Relaxed structures: Im-3m Cs(110) on C2/c SnNb2O6(100)

3 cells of Cs(110) on 3 of SnNb2O6(100), with [1-1-1] along [001]; the film is strained by +4.0% and −3.1% in the plane and −0.8% along its normal. The learned potential PET-MAD placed the film on the substrate, for up to three pairs of terminations. DFT then relaxed up to 6 Å on each side of the interface, with the rest of the substrate held and the rest of the film rigid, and the same atoms of each slab alone.

The interface (Cs9Nb36O108Sn18), relaxed in r2SCAN+rVV10:
171
Lattice="0 5.5504 0 -14.6292 0 0 0 0 50.4" pbc="T T F"
Sn -13.627 0.714 7.488
Sn -8.751 0.714 7.488
Sn -3.874 0.714 7.488
O -12.654 4.568 8.261
O -7.778 4.568 8.261
O -2.902 4.568 8.261
O -12.016 1.699 8.382
O -7.14 1.699 8.382
O -2.263 1.699 8.382
O -9.832 0.149 9.338
O -4.956 0.149 9.338
O -0.08 0.149 9.338
O -14.521 2.809 9.43
O -9.644 2.809 9.43
O -4.768 2.809 9.43
Nb -11.095 1.459 9.933
Nb -6.218 1.459 9.933
Nb -1.342 1.459 9.933
Nb -13.363 4.153 9.897
Nb -8.487 4.153 9.897
Nb -3.611 4.153 9.897
O -12.444 0.389 10.824
O -7.567 0.389 10.824
O -2.691 0.389 10.824
O -11.915 3.182 10.796
O -7.039 3.182 10.796
O -2.163 3.182 10.796
O -14.377 4.394 11.798
O -9.501 4.394 11.798
O -4.625 4.394 11.798
O -10.034 1.603 11.858
O -5.158 1.603 11.858
O -0.281 1.603 11.858
Nb -13.459 0.624 12.7
Nb -8.583 0.624 12.7
Nb -3.706 0.624 12.7
Nb -10.923 3.399 12.7
Nb -6.046 3.399 12.7
Nb -1.17 3.399 12.7
O -12.394 2.053 13.158
O -7.517 2.053 13.158
O -2.641 2.053 13.158
O -11.988 4.829 13.158
O -7.112 4.829 13.158
O -2.235 4.829 13.158
O -14.242 0.192 14.357
O -9.366 0.192 14.357
O -4.489 0.192 14.357
O -10.14 2.967 14.357
O -5.263 2.967 14.357
O -0.387 2.967 14.357
Sn -10.893 1.088 15.593
Sn -6.017 1.088 15.593
Sn -1.141 1.088 15.593
Sn -13.489 3.863 15.593
Sn -8.612 3.863 15.593
Sn -3.736 3.863 15.593
O -14.242 1.984 16.83
O -9.366 1.984 16.83
O -4.489 1.984 16.83
O -10.14 4.759 16.83
O -5.263 4.759 16.83
O -0.387 4.759 16.83
O -12.394 0.122 18.028
O -7.517 0.122 18.028
O -2.641 0.122 18.028
O -11.988 2.897 18.028
O -7.112 2.897 18.028
O -2.235 2.897 18.028
Nb -13.459 1.551 18.486
Nb -8.583 1.551 18.486
Nb -3.706 1.551 18.486
Nb -10.923 4.326 18.486
Nb -6.046 4.326 18.486
Nb -1.17 4.326 18.486
O -10.06 0.594 19.336
O -5.183 0.594 19.336
O -0.307 0.594 19.336
O -14.322 3.369 19.336
O -9.446 3.369 19.336
O -4.569 3.369 19.336
O -12.498 1.731 20.389
O -7.621 1.731 20.389
O -2.745 1.731 20.389
O -11.884 4.506 20.389
O -7.008 4.506 20.389
O -2.131 4.506 20.389
Nb -11.021 0.774 21.239
Nb -6.144 0.774 21.239
Nb -1.268 0.774 21.239
Nb -13.361 3.55 21.239
Nb -8.485 3.55 21.239
Nb -3.608 3.55 21.239
O -9.956 2.203 21.697
O -5.079 2.203 21.697
O -0.203 2.203 21.697
O -14.426 4.978 21.697
O -9.55 4.978 21.697
O -4.674 4.978 21.697
O -11.804 0.342 22.896
O -6.928 0.342 22.896
O -2.051 0.342 22.896
O -12.578 3.117 22.896
O -7.702 3.117 22.896
O -2.825 3.117 22.896
Sn -13.332 1.238 24.132
Sn -8.455 1.238 24.132
Sn -3.579 1.238 24.132
Sn -11.05 4.013 24.132
Sn -6.174 4.013 24.132
Sn -1.298 4.013 24.132
O -11.804 2.134 25.369
O -6.928 2.134 25.369
O -2.051 2.134 25.369
O -12.578 4.909 25.369
O -7.702 4.909 25.369
O -2.825 4.909 25.369
O -9.956 0.272 26.567
O -5.079 0.272 26.567
O -0.203 0.272 26.567
O -14.426 3.047 26.567
O -9.55 3.047 26.567
O -4.674 3.047 26.567
Nb -11.001 1.759 27.014
Nb -6.126 1.758 27.015
Nb -1.25 1.759 27.015
Nb -13.384 4.542 27.01
Nb -8.507 4.543 27.01
Nb -3.631 4.541 27.01
O -11.911 3.498 27.923
O -7.034 3.5 27.923
O -2.157 3.499 27.923
O -12.469 0.727 27.964
O -7.594 0.728 27.965
O -2.717 0.728 27.965
O -10.077 1.853 28.981
O -5.2 1.855 28.981
O -0.322 1.855 28.98
O -14.319 4.681 28.96
O -9.443 4.681 28.96
O -4.568 4.681 28.96
Nb -10.864 3.644 29.684
Nb -5.99 3.644 29.684
Nb -1.11 3.644 29.685
Nb -13.409 0.942 29.794
Nb -8.537 0.94 29.797
Nb -3.659 0.94 29.795
O -12.451 2.437 30.437
O -7.576 2.435 30.436
O -2.698 2.435 30.435
O -12.004 5.046 30.355
O -7.128 5.048 30.358
O -2.25 5.046 30.355
O -10.113 3.31 31.399
O -5.237 3.309 31.399
O -0.358 3.312 31.399
O -14.051 0.406 31.474
O -9.179 0.407 31.479
O -4.298 0.403 31.476
Sn -13.192 4.073 31.994
Sn -8.32 4.07 31.996
Sn -3.44 4.064 31.993
Cs -11.184 1.288 33.194
Cs -6.304 1.274 33.171
Cs -1.427 1.262 33.17
Cs -8.702 0.308 37.696
Cs -3.825 2.159 37.696
Cs -13.578 4.009 37.696
Cs -1.388 0.307 42.013
Cs -11.141 2.157 42.013
Cs -6.265 4.008 42.013

The strained slab of Im-3m Cs(110) alone (Cs9), relaxed in r2SCAN+rVV10:
9
Lattice="0 5.5504 0 -14.6292 0 0 0 0 22.4" pbc="T T F"
Cs -1.474 0.343 6.867
Cs -11.239 2.209 6.855
Cs -6.338 4.052 6.899
Cs -8.84 0.385 11.228
Cs -3.963 2.235 11.228
Cs -13.716 4.085 11.228
Cs -1.526 0.383 15.545
Cs -11.279 2.233 15.545
Cs -6.403 4.083 15.545
